Relaxed structures from a DFT study of the 180° domain wall on (10-10) in wurtzite Al0.250Ga0.750N

They can include metastable forms and reference structures, such as a clean host or a free molecule. Learned potentials proposed many of the starting structures, and made any amorphous part.

The alloy with the wall at one place (27 Al, 81 Ga and 108 N atoms), relaxed in r2SCAN+rVV10:
216
Lattice="10.2601 0 0 0 9.4714 0 -0.0133 1.5787 24.6946" pbc="T T T"
N 2.786 8.59 0.896
N 7.912 8.591 0.922
N 2.869 2.285 0.975
Al 4.786 2.288 0.962
N 7.928 2.316 0.992
Ga 9.902 2.297 1.002
N 2.82 5.441 0.954
Ga 4.796 5.422 0.975
N 7.975 5.403 0.996
Al 9.888 5.431 0.987
Ga 4.774 8.601 0.954
Ga 9.897 8.587 0.975
Ga 2.206 0.695 1.831
N 5.367 0.734 1.833
Ga 7.31 0.702 1.834
N 5.446 3.821 1.827
Ga 2.185 3.863 1.831
N 0.238 6.98 1.846
Ga 2.183 7.022 1.831
Ga 7.333 7.009 1.848
N 0.27 0.698 1.858
N 0.24 3.902 1.889
Al 7.337 3.864 1.851
N 5.395 7.021 1.85
N 7.971 3.899 3.649
N 2.798 0.662 3.693
Ga 4.747 0.699 3.677
N 7.956 0.695 3.67
Ga 9.897 0.696 3.695
N 2.839 3.867 3.662
Ga 4.779 3.865 3.664
Al 9.874 3.874 3.679
N 2.799 7.048 3.689
Ga 4.754 7.011 3.684
N 7.945 6.984 3.698
Ga 9.889 7.008 3.699
N 0.239 2.326 4.554
Ga 2.191 2.285 4.575
N 5.392 2.281 4.583
Ga 7.34 2.297 4.572
N 0.229 5.396 4.612
Ga 2.181 5.435 4.584
N 5.453 5.438 4.584
Al 7.356 5.428 4.584
N 0.292 8.588 4.63
Al 2.19 8.59 4.584
N 5.396 8.593 4.589
Ga 7.336 8.586 4.597
N 2.799 2.32 6.423
Ga 4.753 2.287 6.409
N 7.968 2.288 6.408
Ga 9.908 2.293 6.407
N 2.816 5.402 6.42
Ga 4.765 5.439 6.404
N 8.001 5.433 6.368
Al 9.902 5.436 6.409
N 2.808 8.589 6.363
Ga 4.754 8.585 6.415
N 8.014 8.591 6.42
Al 9.908 8.584 6.409
N 0.245 0.666 7.3
Ga 2.193 0.701 7.306
N 5.394 0.701 7.31
Ga 7.34 0.701 7.32
N 0.293 3.9 7.308
Al 2.196 3.865 7.317
N 5.405 3.864 7.319
Ga 7.343 3.87 7.326
N 0.232 7.012 7.285
Ga 2.193 7.01 7.315
Ga 7.343 7.005 7.318
N 5.388 7.011 7.358
N 2.832 0.699 9.134
Ga 4.779 0.699 9.144
Ga 9.89 0.697 9.144
N 2.829 3.859 9.094
Ga 4.78 3.871 9.149
Ga 9.889 3.868 9.14
N 2.886 7.019 9.132
Al 4.787 7.007 9.147
Ga 9.892 7.014 9.143
N 7.943 0.739 9.165
N 7.93 3.865 9.189
N 7.945 6.975 9.169
Ga 2.206 2.287 10.042
N 5.447 2.283 10.046
Ga 2.227 5.438 10.046
N 5.391 8.557 10.029
N 0.264 2.284 10.058
Al 7.34 2.287 10.058
N 0.287 5.439 10.059
Al 7.32 5.432 10.057
N 5.415 5.475 10.071
N 0.25 8.592 10.098
Ga 2.204 8.588 10.051
Ga 7.338 8.595 10.065
N 7.952 5.434 11.835
N 7.934 2.246 11.853
N 2.84 2.278 11.874
Ga 4.794 2.278 11.873
Ga 9.887 2.273 11.891
N 2.89 5.434 11.873
Al 4.79 5.442 11.861
Ga 9.897 5.44 11.883
N 2.843 8.6 11.881
Ga 4.787 8.592 11.872
N 8.002 8.63 11.901
Al 9.9 8.599 11.889
N 0.251 3.859 12.834
Ga 2.203 3.864 12.784
N 5.393 3.899 12.755
Ga 7.339 3.851 12.782
Ga 2.205 7.011 12.778
N 5.393 6.98 12.761
Ga 7.339 7.02 12.771
N 0.259 7.05 12.767
N 0.233 10.137 12.815
Ga 2.182 10.173 12.785
N 5.472 10.167 12.773
Al 7.366 10.176 12.784
N 8.012 3.821 14.624
Al 9.902 3.848 14.63
N 2.853 3.854 14.617
Ga 4.785 3.858 14.602
N 2.837 7.015 14.618
Ga 4.777 7.011 14.607
N 7.982 7.013 14.606
Ga 9.918 7.019 14.623
N 2.859 10.18 14.607
Ga 4.794 10.179 14.597
N 7.998 10.216 14.581
Al 9.893 10.183 14.619
N 0.234 2.276 15.466
Ga 2.223 2.277 15.503
N 5.458 2.283 15.46
Al 7.367 2.275 15.483
N 0.252 5.399 15.486
Ga 2.236 5.431 15.517
N 5.396 5.434 15.494
Ga 7.369 5.423 15.492
N 0.248 8.64 15.486
Ga 2.236 8.605 15.508
N 5.394 8.595 15.484
Ga 7.369 8.614 15.476
Ga 0.326 2.277 17.414
N 2.312 2.276 17.449
Ga 5.453 2.279 17.404
N 7.44 2.273 17.371
Ga 0.331 5.434 17.427
Ga 5.432 5.436 17.431
N 7.41 5.437 17.434
Ga 0.333 8.601 17.424
Ga 5.433 8.596 17.423
N 7.411 8.6 17.415
N 2.32 5.436 17.469
N 2.321 8.6 17.456
Al 2.901 3.848 18.294
N 4.788 3.846 18.299
Ga 8.038 3.847 18.292
N 9.971 3.854 18.311
Al 2.899 7.023 18.299
N 4.784 7.018 18.307
Ga 8.034 7.024 18.302
N 9.969 7.018 18.303
Al 2.9 10.178 18.301
N 4.789 10.185 18.301
Ga 8.035 10.176 18.303
N 9.972 10.176 18.318
N 2.321 3.812 20.105
Ga 5.459 3.842 20.134
N 7.403 3.846 20.129
Ga 0.369 3.851 20.139
Ga 0.357 7.028 20.138
Ga 5.47 7.027 20.134
N 2.307 7.061 20.106
N 7.407 10.138 20.148
Ga 0.368 10.17 20.146
N 2.329 10.176 20.122
Ga 5.457 10.179 20.14
N 7.419 7.06 20.153
Al 2.916 2.268 21.024
Ga 8.033 2.265 21.049
N 9.978 2.279 21.048
Ga 2.911 5.438 21.003
N 4.85 5.436 21.036
Ga 8.043 5.442 21.022
N 9.991 5.439 21.04
Al 2.905 8.608 21.015
N 4.793 8.596 21.035
Al 8.036 8.601 21.039
N 9.931 8.595 21.043
N 4.815 2.281 21.088
N 2.304 2.242 22.824
N 2.282 5.431 22.845
N 2.295 8.64 22.813
N 7.432 8.632 22.838
N 7.356 2.239 22.885
Ga 0.36 2.276 22.884
Al 5.466 2.279 22.874
Ga 0.345 5.44 22.889
Ga 5.478 5.424 22.875
N 7.413 5.44 22.857
Ga 0.347 8.598 22.877
Ga 5.481 8.61 22.859
Ga 2.91 3.84 23.724
Ga 7.999 3.842 23.745
Ga 2.89 7.037 23.71
N 4.867 7.022 23.737
Ga 8.023 7.03 23.744
Al 2.911 10.173 23.71
N 4.821 10.207 23.707
Al 8.018 10.175 23.735
N 9.929 10.175 23.732
N 4.898 3.821 23.773
N 9.983 3.853 23.761
N 10.014 7.021 23.804
